Relaxed structures from a DFT study of Ge on Si's site at the Lomer edge dislocation in Si (Fd-3m)

They can include metastable forms and reference structures, such as a clean host or a free molecule. Learned potentials proposed many of the starting structures, and made any amorphous part.

The defect in the dipole's cell (GeSi559), relaxed in r2SCAN:
560
Lattice="19.118 -19.3038 -1.9265 19.1181 19.3038 1.9234 0 0 15.3992" pbc="T T T"
Si 19.198 -17.249 -0.001
Si 21.215 -15.867 -0.002
Si 17.389 -15.842 -0.002
Si 15.893 -11.68 -0.001
Si 19.627 -11.741 -0.002
Si 23.468 -11.733 -0.002
Si 12.127 -11.554 -0.001
Si 25.448 -10.369 -0.002
Si 10.194 -10.29 -0.001
Si 14.05 -10.292 -0.001
Si 17.782 -10.319 -0.001
Si 21.55 -10.347 -0.002
Si 8.273 -6.471 0
Si 12.115 -6.471 -0.001
Si 15.825 -6.309 -0.001
Si 19.528 -6.195 -0.002
Si 23.392 -6.172 0.001
Si 27.35 -6.034 -0.004
Si 31.279 -6.039 0.001
Si 10.194 -5.237 -0.001
Si 6.49 -5.022 0
Si 13.897 -5.022 -0.001
Si 17.577 -4.815 -0.002
Si 21.392 -4.807 -0.002
Si 25.282 -4.745 0
Si 33.34 -4.74 -0.001
Si 29.32 -4.577 0.001
Si 9.003 -1.244 -0.001
Si 11.384 -1.244 0
Si 5.411 -0.765 0
Si 14.975 -0.764 -0.001
Si 1.54 -0.709 0
Si 18.847 -0.709 -0.001
Si 22.72 -0.667 -0.001
Si 35.904 -0.666 -0.003
Si 26.658 -0.522 0.027
Si 31.962 -0.543 -0.002
Si 18.849 -18.593 1.924
Si 17.578 -14.486 1.923
Si 21.394 -14.496 1.923
Si 19.53 -13.108 1.923
Si 23.395 -13.136 1.923
Si 15.826 -12.992 1.924
Si 10.194 -9.01 1.924
Si 14.05 -9.008 1.924
Si 17.782 -8.984 1.924
Si 21.549 -8.957 1.924
Si 25.449 -8.934 1.923
Si 29.312 -8.926 1.923
Si 8.262 -7.746 1.924
Si 12.126 -7.745 1.924
Si 15.893 -7.621 1.924
Si 19.626 -7.562 1.924
Si 23.467 -7.572 1.925
Si 27.376 -7.481 1.922
Si 10.194 -3.992 1.924
Si 6.583 -3.721 1.925
Si 13.805 -3.721 1.924
Si 17.388 -3.459 1.923
Si 21.214 -3.436 1.923
Si 25.161 -3.34 1.921
Si 33.464 -3.341 1.923
Si 29.314 -3.108 1.922
Si 8.505 -2.477 1.924
Si 11.882 -2.478 1.925
Si 4.986 -2.098 1.925
Si 15.401 -2.097 1.924
Si 19.197 -2.053 1.924
Si 23.054 -2.02 1.923
Si 35.57 -2.02 1.922
Si 27.055 -1.891 1.93
Si 31.568 -1.893 1.923
Si 7.939 1.895 1.924
Si 12.448 1.895 1.924
Si 3.938 2.022 1.925
Si 16.45 2.022 1.924
Si 20.308 2.055 1.924
Si 24.101 2.104 1.927
Si 34.521 2.101 1.922
Si 27.625 2.488 1.925
Si 31.001 2.48 1.923
Si 10.193 3.111 1.924
Si 6.044 3.343 1.924
Si 14.343 3.342 1.924
Si 18.29 3.438 1.924
Si 22.115 3.464 1.925
Si 25.7 3.726 1.924
Si 32.924 3.724 1.923
Si 29.316 3.999 1.925
Si 8.257 7.484 1.924
Si 12.131 7.483 1.925
Si 16.038 7.57 1.925
Si 19.879 7.564 1.924
Si 23.613 7.625 1.923
Si 27.381 7.749 1.923
Si 10.194 8.927 1.925
Si 14.058 8.934 1.925
Si 17.955 8.957 1.925
Si 21.723 8.986 1.923
Si 25.457 9.011 1.923
Si 23.681 12.994 1.923
Si 16.113 13.136 1.925
Si 19.977 13.109 1.924
Si 18.113 14.498 1.924
Si 21.929 14.488 1.924
Si 19.198 -17.249 3.849
Si 21.215 -15.867 3.848
Si 17.389 -15.842 3.848
Si 15.893 -11.679 3.849
Si 19.627 -11.741 3.849
Si 23.469 -11.733 3.848
Si 12.128 -11.552 3.849
Si 25.449 -10.369 3.848
Si 10.195 -10.29 3.849
Si 14.051 -10.291 3.849
Si 17.783 -10.319 3.849
Si 21.55 -10.347 3.849
Si 8.273 -6.471 3.849
Si 12.115 -6.471 3.849
Si 15.826 -6.309 3.849
Si 19.529 -6.194 3.848
Si 23.396 -6.166 3.847
Si 27.35 -6.033 3.847
Si 31.275 -6.034 3.848
Si 10.194 -5.237 3.849
Si 6.49 -5.022 3.85
Si 13.898 -5.022 3.849
Si 17.577 -4.815 3.848
Si 21.393 -4.806 3.848
Si 25.287 -4.738 3.847
Si 33.337 -4.739 3.848
Si 29.312 -4.57 3.847
Si 9.003 -1.244 3.849
Si 11.384 -1.244 3.849
Si 5.41 -0.765 3.85
Si 14.976 -0.764 3.848
Si 18.848 -0.709 3.849
Si 22.721 -0.666 3.848
Si 35.903 -0.666 3.847
Si 31.961 -0.542 3.847
Si 7.545 0.545 3.849
Si 12.841 0.545 3.849
Si 3.604 0.668 3.85
Si 16.784 0.669 3.849
Si 20.657 0.712 3.848
Si 24.528 0.768 3.849
Si 34.096 0.768 3.847
Si 28.121 1.248 3.846
Si 30.503 1.247 3.848
Si 10.194 4.572 3.849
Si 6.169 4.741 3.849
Si 14.218 4.74 3.849
Si 18.112 4.808 3.849
Si 21.927 4.82 3.85
Si 25.608 5.027 3.848
Si 33.016 5.025 3.847
Si 29.314 5.244 3.849
Si 8.232 6.036 3.849
Si 12.156 6.035 3.849
Si 16.11 6.167 3.849
Si 19.975 6.197 3.849
Si 23.68 6.313 3.848
Si 27.392 6.475 3.848
Si 31.235 6.477 3.848
Si 17.956 10.347 3.85
Si 21.724 10.321 3.848
Si 25.457 10.295 3.848
Si 16.038 11.734 3.85
Si 19.879 11.742 3.849
Si 23.613 11.682 3.848
Si 22.118 15.844 3.849
Si 18.292 15.868 3.849
Si 20.309 17.251 3.849
Si 1.54 -0.709 3.85
Si 26.663 -0.542 3.852
Si 14.059 10.368 3.851
Si 12.134 11.818 3.851
Si 18.849 -18.593 5.773
Si 17.578 -14.486 5.773
Si 21.394 -14.496 5.773
Si 19.53 -13.108 5.773
Si 23.396 -13.136 5.773
Si 15.826 -12.992 5.774
Si 10.194 -9.01 5.774
Si 14.05 -9.008 5.774
Si 17.782 -8.983 5.774
Si 21.551 -8.955 5.773
Si 25.449 -8.933 5.772
Si 29.312 -8.926 5.772
Si 8.262 -7.746 5.774
Si 12.126 -7.745 5.774
Si 15.894 -7.621 5.774
Si 19.627 -7.562 5.773
Si 23.469 -7.569 5.772
Si 27.375 -7.482 5.772
Si 10.193 -3.992 5.774
Si 6.583 -3.721 5.774
Si 13.805 -3.721 5.774
Si 17.388 -3.459 5.773
Si 21.215 -3.435 5.773
Si 25.162 -3.34 5.772
Si 33.463 -3.341 5.773
Si 29.313 -3.108 5.772
Si 8.505 -2.477 5.774
Si 11.882 -2.478 5.774
Si 4.986 -2.098 5.775
Si 15.401 -2.097 5.773
Si 19.197 -2.053 5.773
Si 23.055 -2.019 5.773
Si 35.569 -2.02 5.772
Si 27.057 -1.892 5.773
Si 31.568 -1.893 5.772
Si 7.939 1.895 5.774
Si 12.448 1.895 5.774
Si 3.938 2.022 5.775
Si 16.45 2.022 5.774
Si 20.308 2.055 5.773
Si 24.104 2.102 5.773
Si 34.52 2.101 5.772
Si 27.624 2.482 5.77
Si 31.001 2.48 5.772
Si 10.193 3.111 5.774
Si 6.044 3.343 5.774
Si 14.343 3.342 5.774
Si 18.29 3.437 5.774
Si 22.117 3.463 5.774
Si 25.701 3.725 5.772
Si 32.924 3.724 5.772
Si 29.314 3.996 5.772
Si 8.257 7.484 5.774
Si 12.131 7.483 5.774
Si 16.038 7.569 5.775
Si 19.879 7.564 5.774
Si 23.612 7.626 5.773
Si 27.381 7.75 5.773
Si 10.194 8.927 5.774
Si 14.058 8.933 5.775
Si 17.955 8.957 5.774
Si 21.723 8.986 5.773
Si 25.456 9.012 5.773
Si 23.681 12.995 5.773
Si 16.111 13.137 5.774
Si 19.976 13.109 5.774
Si 18.112 14.498 5.774
Si 21.928 14.488 5.774
Si 19.198 -17.249 7.698
Si 21.215 -15.867 7.698
Si 17.389 -15.842 7.698
Si 15.893 -11.68 7.699
Si 19.627 -11.741 7.698
Si 23.469 -11.733 7.697
Si 12.127 -11.554 7.699
Si 25.449 -10.369 7.697
Si 10.194 -10.29 7.699
Si 14.05 -10.292 7.699
Si 17.782 -10.319 7.698
Si 21.55 -10.347 7.697
Si 8.273 -6.471 7.699
Si 12.115 -6.471 7.699
Si 15.826 -6.309 7.699
Si 19.529 -6.194 7.698
Si 23.395 -6.166 7.697
Si 27.35 -6.033 7.697
Si 31.275 -6.034 7.697
Si 10.194 -5.237 7.699
Si 6.49 -5.022 7.699
Si 13.898 -5.022 7.699
Si 17.577 -4.815 7.698
Si 21.394 -4.806 7.698
Si 25.287 -4.739 7.697
Si 33.337 -4.739 7.697
Si 29.313 -4.57 7.697
Si 9.003 -1.244 7.699
Si 11.384 -1.244 7.699
Si 5.411 -0.765 7.7
Si 14.976 -0.764 7.698
Si 1.54 -0.709 7.7
Si 18.848 -0.709 7.698
Si 22.721 -0.666 7.698
Si 35.903 -0.666 7.697
Si 26.663 -0.541 7.693
Si 31.961 -0.542 7.697
Si 7.545 0.545 7.699
Si 12.841 0.545 7.699
Si 3.604 0.668 7.7
Si 16.784 0.669 7.698
Si 20.657 0.712 7.698
Si 24.528 0.768 7.697
Si 34.096 0.768 7.697
Si 28.121 1.249 7.695
Si 30.503 1.247 7.697
Si 10.194 4.572 7.699
Si 6.17 4.741 7.699
Si 14.218 4.74 7.699
Si 18.112 4.808 7.699
Si 21.927 4.819 7.698
Si 25.608 5.027 7.697
Si 33.016 5.025 7.697
Si 29.315 5.243 7.696
Si 8.232 6.036 7.699
Si 12.156 6.035 7.699
Si 16.11 6.167 7.699
Si 19.975 6.197 7.698
Si 23.68 6.313 7.697
Si 27.392 6.475 7.697
Si 31.235 6.477 7.696
Si 17.956 10.348 7.699
Si 21.723 10.321 7.698
Si 25.457 10.295 7.698
Si 14.058 10.37 7.699
Si 16.038 11.734 7.699
Si 19.879 11.742 7.699
Si 23.613 11.682 7.698
Si 12.131 11.821 7.699
Si 22.117 15.844 7.698
Si 18.291 15.869 7.699
Si 20.309 17.251 7.698
Si 18.849 -18.593 9.623
Si 17.578 -14.486 9.623
Si 21.394 -14.496 9.623
Si 19.53 -13.108 9.623
Si 23.395 -13.136 9.622
Si 15.826 -12.993 9.624
Si 10.194 -9.01 9.624
Si 14.05 -9.008 9.624
Si 17.782 -8.984 9.623
Si 21.549 -8.957 9.621
Si 25.449 -8.933 9.622
Si 29.313 -8.926 9.622
Si 8.262 -7.746 9.624
Si 12.126 -7.745 9.624
Si 15.893 -7.622 9.623
Si 19.626 -7.562 9.622
Si 23.467 -7.571 9.62
Si 27.376 -7.482 9.622
Si 10.194 -3.991 9.624
Si 6.583 -3.721 9.624
Si 13.805 -3.721 9.624
Si 17.388 -3.459 9.623
Si 21.214 -3.436 9.622
Si 25.161 -3.34 9.621
Si 33.464 -3.341 9.622
Si 29.314 -3.108 9.621
Si 8.505 -2.477 9.624
Si 11.882 -2.477 9.624
Si 4.986 -2.098 9.625
Si 15.401 -2.097 9.623
Si 19.197 -2.052 9.623
Si 23.054 -2.019 9.622
Si 35.57 -2.02 9.622
Si 27.055 -1.891 9.614
Si 31.569 -1.893 9.621
Si 7.939 1.895 9.624
Si 12.448 1.895 9.624
Si 3.938 2.022 9.624
Si 16.45 2.022 9.623
Si 20.308 2.055 9.623
Si 24.101 2.104 9.62
Si 34.521 2.101 9.621
Si 27.625 2.488 9.617
Si 31.001 2.48 9.622
Si 10.193 3.111 9.624
Si 6.044 3.343 9.624
Si 14.343 3.342 9.624
Si 18.29 3.437 9.624
Si 22.115 3.464 9.622
Si 25.7 3.726 9.621
Si 32.924 3.724 9.622
Si 29.316 3.999 9.62
Si 8.257 7.484 9.624
Si 12.131 7.483 9.624
Si 16.038 7.569 9.624
Si 19.879 7.564 9.624
Si 23.613 7.625 9.623
Si 27.381 7.749 9.623
Si 10.194 8.927 9.624
Si 14.058 8.934 9.623
Si 17.955 8.957 9.624
Si 21.723 8.986 9.623
Si 25.457 9.011 9.623
Si 23.681 12.995 9.623
Si 16.111 13.137 9.624
Si 19.976 13.109 9.624
Si 18.112 14.498 9.624
Si 21.928 14.488 9.623
Si 19.198 -17.249 11.548
Si 21.215 -15.867 11.548
Si 17.389 -15.842 11.548
Si 15.893 -11.68 11.548
Si 19.627 -11.741 11.548
Si 23.468 -11.733 11.547
Si 12.126 -11.554 11.548
Si 25.448 -10.369 11.547
Si 10.194 -10.29 11.549
Si 14.05 -10.292 11.548
Si 17.782 -10.319 11.548
Si 21.55 -10.347 11.547
Si 8.273 -6.471 11.549
Si 12.114 -6.471 11.549
Si 15.825 -6.309 11.548
Si 19.528 -6.195 11.547
Si 23.392 -6.171 11.545
Si 27.351 -6.034 11.548
Si 31.279 -6.039 11.545
Si 10.194 -5.237 11.549
Si 6.49 -5.022 11.549
Si 13.897 -5.022 11.548
Si 17.577 -4.815 11.548
Si 21.392 -4.807 11.547
Si 25.283 -4.745 11.543
Si 33.34 -4.74 11.547
Si 29.319 -4.576 11.543
Si 9.003 -1.244 11.549
Si 11.384 -1.244 11.549
Si 5.411 -0.765 11.549
Si 14.976 -0.764 11.548
Si 1.54 -0.709 11.549
Si 18.847 -0.709 11.548
Si 22.721 -0.667 11.547
Si 35.904 -0.666 11.546
Si 26.659 -0.523 11.519
Si 31.962 -0.543 11.546
Si 7.545 0.545 11.549
Si 12.841 0.545 11.549
Si 3.604 0.668 11.55
Si 16.783 0.669 11.548
Si 20.656 0.711 11.548
Si 24.525 0.772 11.543
Si 34.097 0.767 11.546
Si 30.503 1.246 11.546
Si 28.122 1.255 11.54
Si 10.194 4.572 11.549
Si 6.169 4.741 11.549
Si 14.218 4.74 11.549
Si 18.112 4.808 11.549
Si 21.928 4.818 11.548
Si 25.608 5.026 11.547
Si 33.016 5.024 11.547
Si 29.313 5.241 11.547
Si 8.232 6.036 11.549
Si 12.156 6.035 11.549
Si 16.11 6.167 11.549
Si 19.976 6.196 11.549
Si 23.68 6.312 11.547
Si 27.392 6.474 11.547
Si 31.234 6.475 11.547
Si 17.956 10.347 11.549
Si 21.724 10.321 11.548
Si 25.457 10.295 11.548
Si 14.059 10.368 11.548
Si 16.038 11.734 11.549
Si 19.879 11.742 11.548
Si 23.613 11.682 11.548
Si 12.133 11.819 11.547
Si 22.118 15.844 11.548
Si 18.292 15.868 11.548
Si 20.309 17.251 11.548
Si 18.849 -18.593 13.473
Si 17.578 -14.486 13.473
Si 21.394 -14.496 13.473
Si 19.53 -13.108 13.473
Si 23.395 -13.136 13.472
Si 15.826 -12.992 13.473
Si 10.194 -9.01 13.474
Si 14.05 -9.008 13.473
Si 17.782 -8.984 13.473
Si 21.55 -8.956 13.472
Si 25.448 -8.934 13.472
Si 29.313 -8.927 13.472
Si 8.262 -7.746 13.474
Si 12.126 -7.746 13.473
Si 15.893 -7.622 13.473
Si 19.626 -7.562 13.473
Si 23.468 -7.57 13.472
Si 27.375 -7.483 13.472
Si 10.193 -3.992 13.474
Si 6.583 -3.721 13.474
Si 13.804 -3.721 13.473
Si 17.385 -3.459 13.473
Si 21.209 -3.437 13.472
Si 25.135 -3.362 13.471
Si 33.473 -3.343 13.472
Si 29.352 -3.13 13.472
Si 8.505 -2.477 13.474
Si 11.882 -2.478 13.474
Si 4.987 -2.098 13.474
Si 15.399 -2.097 13.473
Si 19.193 -2.053 13.473
Si 23.048 -2.021 13.472
Si 35.574 -2.02 13.472
Ge 27.068 -1.897 13.473
Si 31.581 -1.896 13.472
Si 7.939 1.895 13.474
Si 12.448 1.895 13.474
Si 3.938 2.022 13.474
Si 16.45 2.022 13.473
Si 20.308 2.055 13.473
Si 24.104 2.101 13.473
Si 34.52 2.1 13.471
Si 27.622 2.481 13.47
Si 31 2.479 13.472
Si 10.193 3.111 13.474
Si 6.044 3.343 13.474
Si 14.343 3.342 13.474
Si 18.29 3.437 13.474
Si 22.116 3.462 13.473
Si 25.7 3.725 13.472
Si 32.923 3.723 13.472
Si 29.312 3.994 13.472
Si 8.257 7.484 13.474
Si 12.131 7.483 13.474
Si 16.038 7.57 13.474
Si 19.879 7.564 13.473
Si 23.613 7.625 13.472
Si 27.381 7.749 13.472
Si 10.194 8.927 13.474
Si 14.058 8.934 13.474
Si 17.955 8.957 13.474
Si 21.723 8.986 13.473
Si 25.457 9.011 13.473
Si 23.681 12.994 13.473
Si 16.113 13.136 13.473
Si 19.977 13.109 13.473
Si 18.114 14.498 13.473
Si 21.929 14.488 13.473
Si 7.545 0.545 15.399
Si 12.841 0.545 15.399
Si 3.604 0.668 15.399
Si 16.783 0.669 15.398
Si 20.656 0.712 15.398
Si 24.523 0.773 15.402
Si 34.097 0.767 15.397
Si 30.503 1.247 15.398
Si 28.122 1.256 15.4
Si 10.194 4.572 15.399
Si 6.169 4.741 15.399
Si 14.218 4.74 15.399
Si 18.112 4.808 15.398
Si 21.928 4.818 15.398
Si 25.608 5.026 15.397
Si 33.016 5.025 15.397
Si 29.313 5.241 15.397
Si 8.232 6.036 15.399
Si 12.156 6.035 15.399
Si 16.11 6.167 15.399
Si 19.975 6.197 15.398
Si 23.68 6.312 15.397
Si 27.392 6.474 15.397
Si 31.234 6.475 15.396
Si 17.956 10.347 15.399
Si 21.724 10.321 15.398
Si 25.457 10.295 15.398
Si 14.059 10.369 15.399
Si 16.038 11.734 15.399
Si 19.879 11.742 15.398
Si 23.613 11.682 15.398
Si 12.132 11.82 15.399
Si 22.119 15.844 15.398
Si 18.295 15.868 15.398
Si 20.311 17.251 15.398
